Relaxed surfaces of PbO2 (Pbcn)

Miller indices refer to the conventional cell with roughly a = 4.9 Å, b = 6.0 Å, c = 5.5 Å. A slab's termination, or an adsorbate's site, needn't be the most stable one. Unless it was free, the lattice is the bulk crystal's, which may come from another functional.

A (221) slab (48 O and 24 Pb atoms), relaxed in r2SCAN with the first 24 atoms held:
72
Lattice="7.7999 0 0 -3.2618 11.614 0 0 0 24.48" pbc="T T F"
O 2.938 1.355 10.84
O 5.093 7.207 10.967
Pb -0.812 6.234 11.136
Pb 3.088 6.234 11.136
O -1.193 10.14 11.052
O 4.224 4.378 11.179
Pb 0.812 9.275 11.529
Pb 4.712 9.275 11.529
O 3.576 11.131 11.485
O 1.193 5.369 11.613
O 2.707 8.302 11.698
O 0.324 2.54 11.825
O -0.324 7.8 12.655
O 5.093 2.037 12.782
O -1.193 4.971 12.868
Pb 3.088 1.064 12.952
Pb 6.988 1.064 12.952
O 0.962 10.822 12.995
Pb 0.812 4.105 13.344
Pb 4.712 4.105 13.344
O 3.576 5.961 13.301
O 1.193 0.199 13.428
O 2.707 3.133 13.513
O 4.862 8.984 13.64
O 2.218 8.694 7.139
O 0.325 6.258 7.199
Pb 2.136 4.694 7.308
O 5.659 7.114 7.511
O 4.981 0.48 7.616
O 0.035 3.513 7.55
Pb 6.37 5.053 7.684
O -0.955 9.859 7.745
O 4.551 4.045 7.871
Pb 0.287 8.239 7.929
O 3.869 1.096 8.128
Pb 3.875 7.936 8.105
O 0.546 0.731 9.012
O 2.843 6.343 9.013
O 2.174 3.509 9.177
O 4.235 9.589 9.345
Pb -0.814 11.336 9.295
Pb 3.057 11.444 9.314
Pb 0.23 2.811 9.674
Pb 4.156 2.863 9.703
O -0.996 4.7 9.747
O 1.213 10.365 9.743
O 6.036 1.914 9.963
O 0.27 7.708 9.99
O -0.27 2.632 14.49
O 1.764 8.426 14.517
O 0.996 5.64 14.733
O 3.325 11.588 14.737
Pb -0.23 7.529 14.806
Pb 3.643 7.476 14.777
O 3.565 0.75 15.136
Pb 1.481 10.509 15.166
Pb -2.448 10.617 15.185
O 5.626 6.831 15.303
O 4.957 3.997 15.467
O -0.546 9.609 15.468
Pb 3.924 2.404 16.375
O 3.931 9.243 16.352
Pb -0.287 2.1 16.551
O 3.249 6.294 16.609
O 0.955 0.48 16.735
Pb 1.43 5.287 16.796
O -0.035 6.826 16.93
O 2.819 9.859 16.865
O 2.14 3.225 16.969
Pb 5.664 5.646 17.172
O 5.582 1.645 17.341
O -0.325 4.082 17.282

A (212) slab (48 O and 24 Pb atoms), relaxed in r2SCAN:
72
Lattice="7.4473 0 0 3.4162 12.4642 0 0 0 24.9994" pbc="T T F"
O 6.277 1.262 7.147
O 2.022 2.032 7.086
Pb 4.035 3.561 7.566
Pb 7.66 2.684 7.801
O 7.465 11.652 7.829
O 6.276 4.179 8.018
O 5.081 7.799 8.134
O 4.225 11.477 8.348
Pb 9.446 12.102 8.431
Pb 2.506 0.37 8.617
O 9.102 7.11 8.568
O 6.154 7.249 8.761
O 9.55 9.982 8.938
O 4.018 1.947 9.04
O 3.98 4.955 9.402
Pb 7.932 8.64 9.364
Pb 4.197 9.485 9.381
O 0.84 1.65 9.536
O 6.334 9.853 9.923
Pb 6.064 5.209 10.03
O 8.211 4.581 10.145
Pb 2.367 6.08 10.298
O 5.924 0.243 10.472
O 3.788 7.781 10.693
O 2.933 0.19 10.778
O 6.024 3.21 11.03
Pb 4.437 1.764 11.133
O 8.253 7.503 11.145
O 4.08 10.572 11.335
Pb 8.11 2.654 11.384
O 2.799 2.995 11.769
Pb 6.158 10.901 11.915
O 5.862 6.011 12.017
O 8.283 10.302 12.065
Pb 9.932 11.694 12.27
O 2.906 5.875 12.391
O 0.51 0.909 12.608
Pb 4.347 7.555 12.729
O 5.997 8.946 12.934
O 5.002 0.774 12.982
Pb 8.122 8.347 13.085
O 8.064 3.79 13.231
Pb 2.753 4.131 13.615
O 2.753 8.676 13.665
Pb 6.427 5.02 13.867
O 6.027 11.746 13.855
O 4.84 3.574 13.97
O 7.93 6.595 14.221
O 10.492 11.468 14.306
O 4.94 6.542 14.527
Pb 1.05 0.705 14.702
O 2.653 2.203 14.855
Pb 4.799 1.576 14.969
O 7.945 9.395 15.076
O 2.576 5.135 15.464
O 6.884 1.829 15.597
Pb 10.082 9.764 15.618
Pb 6.347 10.608 15.636
O 6.846 4.838 15.96
O 4.73 9.266 16.062
O 8.126 11.999 16.238
Pb 8.357 6.415 16.382
O 5.177 12.139 16.431
Pb 4.834 7.147 16.569
O 2.608 7.772 16.651
O 9.199 11.45 16.865
O 4.587 2.606 16.982
Pb 3.203 4.101 17.198
O 6.814 7.597 17.17
Pb 6.829 3.223 17.433
O 1.394 4.752 17.913
O 4.586 5.523 17.852

A (121) slab (40 O and 20 Pb atoms), relaxed in r2SCAN:
60
Lattice="7.4473 0 0 -0.6149 9.5121 0 0 0 26.0428" pbc="T T F"
O 7.051 5.165 6.875
O 4.791 7.612 7.101
O 1.974 8.402 7.143
O 0.943 9.276 7.221
Pb 1.579 5.816 7.457
Pb 5.74 6.053 8.148
Pb 3.746 8.679 8.589
O 6.047 0.369 9.114
O 4.049 2.504 9.065
O 0.043 7.052 9.108
Pb 0.092 9.287 9.267
O 0.694 1.981 9.485
O 1.813 4.852 9.485
O 4.259 6.758 9.583
O 6.258 4.602 9.748
Pb 6.013 2.487 9.828
O 2.219 9.321 9.91
Pb 2.438 2.98 10.366
Pb 0.395 5.688 10.914
O -0.019 9.062 11.446
O 3.914 4.161 11.603
Pb 4.08 6.285 11.658
O 1.984 6.876 11.749
O 0.911 3.789 11.847
O 5.921 1.951 11.868
O 4.203 8.494 11.93
O 2.895 1.692 12.097
Pb 2.087 9.072 12.129
O 6.222 6.319 12.167
Pb 6.452 0.052 12.798
Pb 4.411 2.844 13.245
O 0.521 1.204 13.945
Pb 0.714 3.336 13.914
O 4.027 6.089 13.876
O 6.046 3.913 14.113
O 4.943 0.944 14.175
O 1.89 8.619 14.195
O 0.817 5.532 14.294
Pb 6.169 6.123 14.385
O 6.335 8.246 14.44
O 2.82 3.345 14.597
Pb 2.407 6.72 15.129
Pb 0.364 9.428 15.677
O 0.583 3.087 16.133
Pb 4.851 0.409 16.215
O 3.991 7.806 16.295
O 5.99 5.649 16.459
O 2.722 0.914 16.558
O 0.988 7.556 16.557
Pb 2.71 3.12 16.776
O 4.817 2.527 16.929
O 2.758 5.356 16.935
O 6.815 0.391 16.978
Pb 6.503 3.728 17.454
Pb 4.508 6.355 17.895
Pb 1.222 6.591 18.586
O 1.859 3.132 18.822
O 0.827 4.006 18.9
O 5.457 4.796 18.942
O 3.197 7.242 19.167

A (120) slab (32 O and 16 Pb atoms), relaxed in r2SCAN with the first 19 atoms held:
48
Lattice="5.4791 0 0 0 11.7116 0 0 0 24.5001" pbc="T T F"
Pb 4.109 3.142 10.331
Pb 1.37 0.541 10.884
O 3.135 4.983 11.143
O 3.135 10.991 11.053
O 2.344 2.384 11.353
O 2.344 8.088 11.443
Pb 4.109 6.826 11.612
Pb 1.37 4.224 12.165
O 5.083 2.963 12.335
O 5.083 8.667 12.424
O 0.396 6.067 12.634
O 0.396 0.06 12.724
Pb 4.109 10.509 12.893
Pb 1.37 7.908 13.447
O 3.135 6.646 13.616
O 3.135 0.638 13.705
O 2.344 9.751 13.916
O 2.344 3.743 14.005
Pb 4.109 2.481 14.174
O 5.421 6.185 6.388
O 0.134 4.966 6.765
O 5.197 10.55 7.221
O 0.177 9.321 7.385
Pb 3.989 7.669 7.745
O 3.447 3.855 8.438
Pb 1.613 4.788 8.5
O 2.096 6.862 8.523
O 2.939 9.422 8.542
O 2.339 0.783 8.941
Pb 4.023 11.304 9.058
O 5.015 7.363 9.695
Pb 1.301 8.663 9.677
O 5.151 1.394 9.768
O 0.269 10.424 10.144
O 0.404 4.439 10.186
Pb 1.374 11.573 14.761
O 5.013 10.388 14.883
O 0.36 1.747 15.252
O 5.104 4.371 15.289
O 0.509 7.336 15.346
Pb 4.106 6.233 15.428
Pb 1.497 3.511 15.927
O 3.123 2.286 16.166
O 2.409 5.37 16.636
O 3.446 7.896 16.598
O 2.035 10.845 16.582
Pb 4.06 10.175 16.85
Pb 1.504 7.297 17.347

A (110) slab (24 O and 12 Pb atoms), relaxed in r2SCAN with the first 14 atoms held:
36
Lattice="5.4791 0 0 0 7.7999 0 0 0 25.9621" pbc="T T F"
O 2.344 0.324 11.057
O 0.396 4.224 11.057
Pb 4.109 3.088 11.632
Pb 4.109 6.988 11.632
O 5.083 1.193 11.794
O 3.135 5.093 11.794
O 2.344 2.707 12.846
O 0.396 6.607 12.846
Pb 1.37 0.812 13.009
Pb 1.37 4.712 13.009
O 5.083 3.576 13.583
O 3.135 7.476 13.583
O 0.396 0.962 14.905
O 2.344 4.862 14.905
O 0.298 7.766 7.269
Pb 4.433 2.252 7.5
O 5.374 4.531 7.783
O 3.219 0.405 7.95
Pb 4.365 6.366 7.963
O 2.432 5.852 8.778
O 0.653 2.145 8.889
Pb 1.478 0.169 9.092
Pb 1.474 4.061 9.281
O 3.329 3.013 9.603
O 5.256 6.783 9.861
Pb 4.061 3.658 15.41
Pb 4.108 7.656 15.531
O 4.947 5.669 15.602
O 3.06 1.829 15.656
O 0.182 3.334 16.761
Pb 1.221 5.422 16.788
O 2.413 7.235 16.795
Pb 1.283 1.418 16.899
O 5.242 0.068 17.408
O 2.796 3.99 17.758
O 2.34 2.918 18.369

A (122) slab (48 O and 24 Pb atoms), relaxed in r2SCAN:
72
Lattice="8.0881 0 0 3.7117 10.8632 0 0 0 25.392" pbc="T T F"
O 3.346 3.933 6.989
O 2.169 1.033 7.533
Pb 7.312 2.414 7.527
O 8.424 6.475 7.525
O 8.079 9.496 7.524
Pb 1.835 5.15 7.583
O 6.982 8.9 7.98
O 7.487 0.365 8.357
Pb 3.619 2.263 8.393
O 8.94 3.495 8.537
O 5.479 6.33 8.677
Pb 5.097 10.234 8.673
O 5.601 2.995 8.916
O 3.507 8.664 8.953
Pb 9.701 9.875 9.181
Pb 7.314 6.945 9.439
O 4.37 0.461 9.552
O 2.397 5.591 9.577
Pb 4.028 6.893 10.129
O 8.864 8.149 10.243
O 3.012 2.707 10.368
Pb 9.383 3.926 10.642
O 7.556 5.11 10.568
O 1.631 0.005 10.693
O 5.813 7.917 10.904
O 7.829 2.405 10.969
Pb 5.992 3.634 11.014
O 10.299 10.252 11.284
O 4.553 5.137 11.42
Pb 3.557 0.849 11.51
Pb 8.179 0.612 12.087
O 3.059 7.318 12.057
O 5.16 2.061 12.217
Pb 9.459 8.601 12.434
O 7.613 9.875 12.507
O 1.731 4.594 12.58
O 1.981 1.585 12.812
O 7.898 7.168 12.885
Pb 6.053 8.442 12.958
O 6.639 4.119 13.175
Pb 3.621 5.568 13.305
O 4.365 9.724 13.335
Pb 8.243 5.331 13.882
O 7.247 1.042 13.972
O 5.213 6.79 14.108
Pb 5.807 2.546 14.378
O 3.971 3.774 14.423
O 9.698 9.125 14.488
O 10.169 6.174 14.699
O 4.243 1.07 14.824
Pb 2.417 2.253 14.75
O 8.787 3.473 15.023
O 6.647 8.894 15.149
Pb 11.483 10.149 15.263
O 1.315 0.589 15.814
O 7.429 5.718 15.84
Pb 8.198 10.097 15.953
Pb 5.811 7.168 16.211
O 3.917 8.379 16.439
O 6.199 3.185 16.476
Pb 2.326 6.808 16.719
O 10.033 10.713 16.715
O 2.86 2.684 16.855
Pb 8.181 3.916 16.999
O 4.312 5.814 17.035
O 8.529 8.143 17.412
Pb 1.877 1.029 17.809
Pb 4.488 3.765 17.865
O 9.631 5.146 17.859
O 7.433 7.547 17.868
O 7.088 10.567 17.867
O 8.454 2.246 18.403

A (201) slab (40 O and 20 Pb atoms), relaxed in r2SCAN:
60
Lattice="5.9495 0 0 0 12.0633 0 0 0 25.7041" pbc="T T F"
O 3.185 1.047 7.102
Pb 1.724 8.344 7.698
O 0.1 11.343 7.719
O 3.541 4.837 7.752
Pb 3.804 2.821 7.91
O 0.486 4.936 8.247
O 5.817 10.093 8.157
O 2.738 10.166 8.375
Pb 1.979 0.148 8.732
Pb 4.853 6.087 8.964
O 3.494 7.673 9.218
O 2.312 2.318 9.34
O 5.364 2.345 9.271
O 0.506 7.649 9.46
Pb 4.247 9.831 9.877
Pb 0.988 3.814 9.984
O 3.643 11.91 10.216
O 0.664 11.895 10.477
O 2.431 5.257 10.741
O 5.329 5.122 10.795
Pb 4.976 1.23 11.111
Pb 1.815 7.305 11.133
O 2.471 9.353 11.304
O 5.412 9.397 11.618
O 0.593 2.624 11.764
O 3.632 2.689 11.99
Pb 1.136 10.773 12.244
Pb 3.956 4.831 12.373
O 3.519 6.961 12.523
O 0.543 7.016 12.809
O 5.406 0.07 12.895
O 2.431 0.125 13.182
Pb 1.993 2.255 13.331
Pb 4.813 8.376 13.461
O 2.317 4.397 13.714
O 5.356 4.462 13.94
O 0.537 9.753 14.087
O 3.478 9.797 14.4
Pb 0.973 5.856 14.593
Pb 4.135 11.845 14.571
O 0.621 1.964 14.909
O 3.519 1.829 14.963
O 5.286 7.254 15.227
O 2.307 7.239 15.488
Pb 4.961 3.273 15.72
Pb 1.703 9.319 15.827
O 5.444 11.5 16.244
O 0.586 4.741 16.433
O 3.638 4.768 16.364
O 2.456 11.476 16.486
Pb 1.097 0.999 16.74
Pb 3.971 6.938 16.972
O 3.211 8.984 17.329
O 5.463 2.151 17.457
O 0.132 9.057 17.547
Pb 2.145 4.265 17.794
O 2.408 2.249 17.952
O 5.849 7.806 17.985
Pb 4.226 10.805 18.006
O 2.764 6.039 18.603

A (131) slab (48 O and 24 Pb atoms), relaxed in r2SCAN:
72
Lattice="7.4473 0 0 2.8013 12.6228 0 0 0 24.8533" pbc="T T F"
O 6.553 6.342 7.397
O 5.527 10.671 7.359
Pb 2.348 3.59 7.47
O 5.564 7.241 7.558
Pb 7.428 10.176 7.706
O 0.689 0.228 7.84
O 9.374 9.811 7.895
O 7.554 12.24 8.268
Pb 5.39 12.53 8.602
O 2.993 1.996 8.757
O 6.036 2.475 8.81
O 3.867 4.636 8.78
O 0.954 4.128 9.124
Pb 6.527 0.491 9.186
Pb 7.826 6.143 9.246
O 2.111 7.293 9.192
Pb 4.181 6.693 9.301
O 7.342 9.271 9.689
O 4.167 8.832 9.936
Pb 4.464 2.987 10.13
Pb 9.51 9.362 10.114
O 6.13 6.816 10.239
O 9.776 11.416 10.569
O 5.335 11.657 10.554
O 0.609 1.244 10.703
O 4.934 0.937 10.777
Pb 8.092 3.311 11.13
Pb 5.77 9.576 11.138
O 6.031 3.983 11.273
O 3.96 6.101 11.46
O 2.807 3.191 11.557
O 8.219 5.583 11.569
O 9.302 8.454 12.096
Pb 3.834 12.235 12.054
Pb 6.033 5.992 12.227
O 7.406 10.597 12.23
Pb 4.83 0.086 12.626
O 6.259 8.103 12.623
Pb 2.384 6.464 12.8
O 4.363 10.245 12.757
O 2.644 0.494 13.284
O 8.057 2.886 13.296
O 9.705 12.598 13.393
O 4.832 2.094 13.58
Pb 2.772 2.766 13.724
Pb 7.895 9.124 13.715
O 5.93 5.14 14.077
O 2.807 4.833 14.15
O 8.329 7.043 14.299
O 3.889 7.284 14.284
O 7.535 11.884 14.614
Pb 6.399 3.09 14.724
Pb 4.154 9.337 14.739
O 9.498 9.868 14.918
O 6.322 9.429 15.164
Pb 9.484 12.006 15.552
Pb 5.838 12.557 15.608
O 2.462 1.949 15.729
Pb 4.336 5.586 15.667
O 4.107 11.407 15.662
O 4.827 3.602 16.043
O 6.996 1.442 16.073
O 7.871 4.081 16.096
Pb 8.275 6.17 16.251
O 6.111 6.46 16.585
O 2.728 5.849 17.013
O 4.291 8.889 16.958
Pb 6.237 8.524 17.147
O 8.101 11.459 17.295
Pb 1.068 2.487 17.384
O 8.138 8.029 17.495
O 7.112 12.358 17.456

A (021) slab (32 O and 16 Pb atoms), relaxed in r2SCAN:
48
Lattice="5.0439 0 0 0 12.4691 0 0 0 24.2535" pbc="T T F"
O 3.348 3.694 7.127
O 4.218 9.928 7.127
O 3.592 0.665 7.156
O 3.974 6.899 7.156
Pb 2.702 5.463 7.996
Pb 4.864 11.698 7.996
Pb 2.631 2.111 8.357
Pb 4.935 8.345 8.357
O 1.323 3.89 8.871
O 1.199 10.125 8.871
O 1.106 0.689 8.997
O 1.416 6.924 8.997
O 3.711 5.578 9.902
O 3.855 11.813 9.902
O 3.894 2.346 10.082
O 3.672 8.581 10.082
Pb 0.067 4.086 10.569
Pb 2.455 10.32 10.569
Pb 0.03 0.739 11.041
Pb 2.492 6.973 11.041
O 1.226 2.468 11.527
O 1.296 8.703 11.527
O 1.146 5.502 11.789
O 1.376 11.737 11.789
O 3.898 4.128 12.465
O 3.668 10.363 12.465
O 3.748 0.928 12.727
O 3.818 7.162 12.727
Pb 2.552 2.657 13.212
Pb 5.013 8.892 13.212
Pb 4.977 5.545 13.685
Pb 2.589 11.779 13.685
O 1.372 1.05 14.172
O 1.15 7.284 14.172
O 1.333 4.052 14.351
O 1.189 10.287 14.351
O 3.628 2.706 15.256
O 3.938 8.941 15.256
O 3.72 5.74 15.383
O 3.845 11.974 15.383
Pb 0.109 1.285 15.896
Pb 2.413 7.52 15.896
Pb 2.342 4.167 16.257
Pb 0.18 10.402 16.257
O 1.07 2.731 17.097
O 1.696 5.937 17.126
O 1.452 8.966 17.097
O 0.826 12.171 17.126

A (031) slab (48 O and 24 Pb atoms), relaxed in r2SCAN:
72
Lattice="5.0439 0 0 0 17.4809 0 0 0 26.6714" pbc="T T F"
O 3.48 0.508 7.354
O 4.038 14.635 7.706
O 3.922 11.672 8.126
O 1.239 3.443 8.188
Pb 4.624 16.477 8.359
O 3.405 8.509 8.52
Pb 2.415 1.813 8.557
O 3.77 5.495 8.914
O 0.966 0.384 9.232
Pb 2.675 10.35 9.181
Pb 4.861 13.232 9.165
O 1.036 15.036 9.42
Pb 0.097 4.225 9.83
O 3.892 2.399 9.944
Pb 2.761 7.065 9.914
O 1.38 11.929 9.976
O 1.359 8.918 10.222
O 3.629 16.931 10.203
O 1.288 5.791 10.799
O 3.588 13.753 10.821
O 3.721 10.763 11.025
O 1.289 2.691 11.065
Pb 2.306 15.493 11.079
Pb 5.004 0.933 11.154
O 3.973 7.562 11.608
O 4.052 4.548 11.788
Pb 0.096 9.372 11.868
Pb 2.46 12.273 11.988
O 1.224 17.03 12.122
O 1.202 14.029 12.256
O 3.686 1.354 12.739
Pb 2.606 3.225 12.683
Pb 0.128 6.103 12.767
O 1.144 10.921 12.936
O 1.266 7.911 13.047
O 3.526 15.836 12.969
O 3.778 12.697 13.624
O 1.517 4.772 13.703
O 3.9 9.687 13.735
O 1.357 1.773 13.932
Pb 4.916 14.505 13.905
Pb 2.438 17.383 13.988
O 3.842 6.579 14.416
O 3.82 3.578 14.549
Pb 2.584 8.335 14.683
Pb 4.948 11.236 14.803
O 0.991 16.06 14.883
O 1.071 13.046 15.063
Pb 0.04 2.194 15.518
O 3.755 0.437 15.606
Pb 2.738 5.115 15.592
O 1.323 9.845 15.647
O 1.456 6.855 15.85
O 3.756 14.817 15.873
O 3.685 11.69 16.449
O 1.415 3.677 16.468
O 1.152 0.729 16.727
O 3.663 8.679 16.696
Pb 2.282 13.543 16.757
Pb 4.947 16.383 16.842
O 4.008 5.572 17.251
O 4.078 2.743 17.44
Pb 0.183 7.376 17.507
Pb 2.369 10.258 17.49
O 1.274 15.113 17.757
Pb 2.629 1.314 18.114
O 1.639 12.099 18.152
Pb 0.42 4.131 18.313
O 1.122 8.936 18.545
O 3.805 17.165 18.483
O 1.006 5.973 18.965
O 1.564 2.619 19.317

A (301) slab (56 O and 28 Pb atoms), relaxed in r2SCAN:
84
Lattice="5.9495 0 0 0 17.1938 0 0 0 25.2686" pbc="T T F"
O 1.979 3.533 6.897
Pb 3.813 4.669 7.057
Pb 4.336 15.605 7.255
O 5.345 9.112 7.35
O 3.046 11.041 7.383
O 0.741 8.971 7.504
O 4.926 2.777 7.66
O 1.074 7.682 7.798
O 0 17.104 8.055
O 2.36 14.557 8.251
Pb 2.071 12.556 8.386
O 3.071 17.014 8.39
Pb 0.789 3.729 8.494
O 5.505 14.49 8.831
Pb 4.301 10.229 8.979
Pb 4.526 1.215 9.118
O 5.255 5.17 9.071
O 2.39 5.304 9.095
O 0.479 11.703 9.487
Pb 1.185 16.059 9.492
Pb 1.795 7.268 9.862
O 3.564 12.067 9.875
O 3.203 2.69 10.028
O 0.284 2.48 10.11
O 2.577 9.321 10.099
O 5.615 9.178 10.372
Pb 5.066 13.43 10.602
Pb 3.96 4.646 10.67
O 5.264 17.101 10.717
O 2.217 0.014 11.011
O 3.511 6.744 11.153
O 0.891 14.471 11.178
Pb 1.222 10.58 11.301
O 0.512 6.623 11.396
Pb 1.748 2.027 11.579
O 3.631 14.616 11.612
O 5.501 11.847 12.043
O 2.293 4.105 12.117
Pb 4.934 8.023 12.119
Pb 3.967 16.65 12.302
O 5.198 4.242 12.389
O 2.428 11.885 12.445
O 3.521 1.551 12.824
O 0.751 9.193 12.88
Pb 1.982 13.98 12.967
Pb 1.016 5.413 13.149
O 0.449 1.588 13.226
O 3.657 9.331 13.151
Pb 4.202 11.408 13.689
O 2.318 16.013 13.656
O 5.437 6.812 13.872
Pb 4.728 2.855 13.967
O 2.438 6.691 14.115
O 5.059 16.158 14.09
O 3.732 13.422 14.258
Pb 1.989 8.79 14.599
O 0.686 13.528 14.551
Pb 0.883 0.006 14.667
O 0.334 4.257 14.897
O 3.372 4.114 15.17
O 2.746 10.745 15.241
O 5.665 10.955 15.159
O 2.386 1.368 15.393
Pb 4.155 6.168 15.407
O 5.471 1.732 15.781
Pb 4.765 14.57 15.777
O 3.56 8.132 16.174
O 0.694 8.266 16.198
Pb 1.423 12.221 16.151
Pb 1.649 3.206 16.29
O 0.444 16.14 16.437
Pb 5.16 9.706 16.774
Pb 3.878 0.88 16.882
O 2.879 13.616 16.878
O 3.589 16.072 17.017
O 0 13.525 17.213
O 4.876 5.753 17.471
O 1.024 10.659 17.608
O 5.208 4.464 17.764
O 2.903 2.394 17.885
O 0.605 4.324 17.918
Pb 1.613 15.024 18.014
Pb 2.137 8.767 18.211
O 3.971 9.902 18.372

A (011) slab (24 O and 12 Pb atoms), relaxed in r2SCAN:
36
Lattice="5.0439 0 0 0 8.0881 0 0 0 25.8499" pbc="T T F"
O 4.328 6.243 6.957
O 1.334 2.977 7.592
O 3.647 1.351 7.816
Pb 0.194 4.605 7.863
Pb 4.894 7.857 8.245
O 1.361 6.241 8.631
O 3.628 4.233 9.207
Pb 2.517 2.324 9.349
O 1.11 0.747 9.729
O 3.893 7.291 10.065
Pb 2.48 5.722 10.345
O 1.243 3.888 10.446
O 3.792 1.996 11.12
Pb 5.012 0.196 11.62
O 1.293 6.635 11.897
Pb 4.974 3.523 12.109
O 3.618 5.18 12.104
O 1.112 1.713 12.611
O 3.633 7.898 13.239
O 1.096 4.432 13.746
Pb 2.452 6.088 13.741
O 3.815 2.976 13.952
Pb 2.49 1.327 14.23
O 1.27 7.615 14.73
O 3.765 5.723 15.404
Pb 5.002 3.89 15.505
O 1.372 2.32 15.785
O 3.632 0.777 16.121
Pb 5.039 7.288 16.501
O 1.106 5.379 16.643
O 3.883 3.37 17.219
Pb 2.372 1.755 17.605
O 1.125 0.173 18.034
Pb 2.716 5.007 17.987
O 3.856 6.634 18.258
O 1.806 3.369 18.892
